Mn7Al2 (P-3m1)

Mn7Al2 was modelled from Fe7Al2 (P-3m1; itself a constructed crystal) by replacing Fe by Mn.

The geometry is from PBEsol (VASP, 500 eV cutoff) under symmetry constraints. Values from the machine-learned potential PET-OMat-S follow a separate relaxation.

Computing times, on virtual CPUs of a shared Intel Xeon server
Method | k-points | One run
PBEsol (VASP) | 10×10×5 | not given
PET-OMat-S | n/a | under 1 s on 1 CPU
PBEsol+DMFT (w2dynamics) | 12×12×6 | 12 min on 16 CPUs
One run is the wall time to compute the 9-atom cell from scratch, at fixed geometry with those k-points, plus any analysis of its bands, orbitals and charges, which differs between methods. DMFT's k-points and times are for primitive cells, which can have fewer atoms, and one run covers its bands and all the iterations of its loop.

The formation energy's elemental references include antiferromagnetic fcc Mn. Bulk Mn7Al2 was computed with parallel spins. At its relaxed geometry under PBEsol, one antiparallel start ends within 15 meV per magnetic atom, so the true order is left open.

The crystal is trigonal (P-3m1). Its primitive cell in fractional coordinates:
a, b, c = 3.975, 3.975, 7.33 Å; α, β, γ = 90°, 90°, 120°
Al 0.3333 0.6667 0.7754
Al 0.6667 0.3333 0.2246
Mn 0 0 0
Mn 0 0 0.3454
Mn 0 0 0.6546
Mn 0.3333 0.6667 0.1132
Mn 0.6667 0.3333 0.8868
Mn 0.3333 0.6667 0.4329
Mn 0.6667 0.3333 0.5671

At 0 K, PET-OMat-S finds no imaginary vibration in a supercell of 36 atoms.

Property | Method and value
Formation energy (eV/atom) | PET-OMat-S gives −0.159
Volume per atom (Å³) | PET-OMat-S gives 11.64
Bulk modulus (GPa) | PET-OMat-S gives 123

Dynamical mean-field theory (PBEsol+DMFT in w2dynamics; U = 6 eV and J = 0.76 eV on Mn d) describes the paramagnet at 600 K. Such results depend on U and J. The paramagnet is a metal whose carriers scatter off the localised d electrons of Mn, so no mass enhancement is given. It has unscreened d moments of up to 2.1 μB.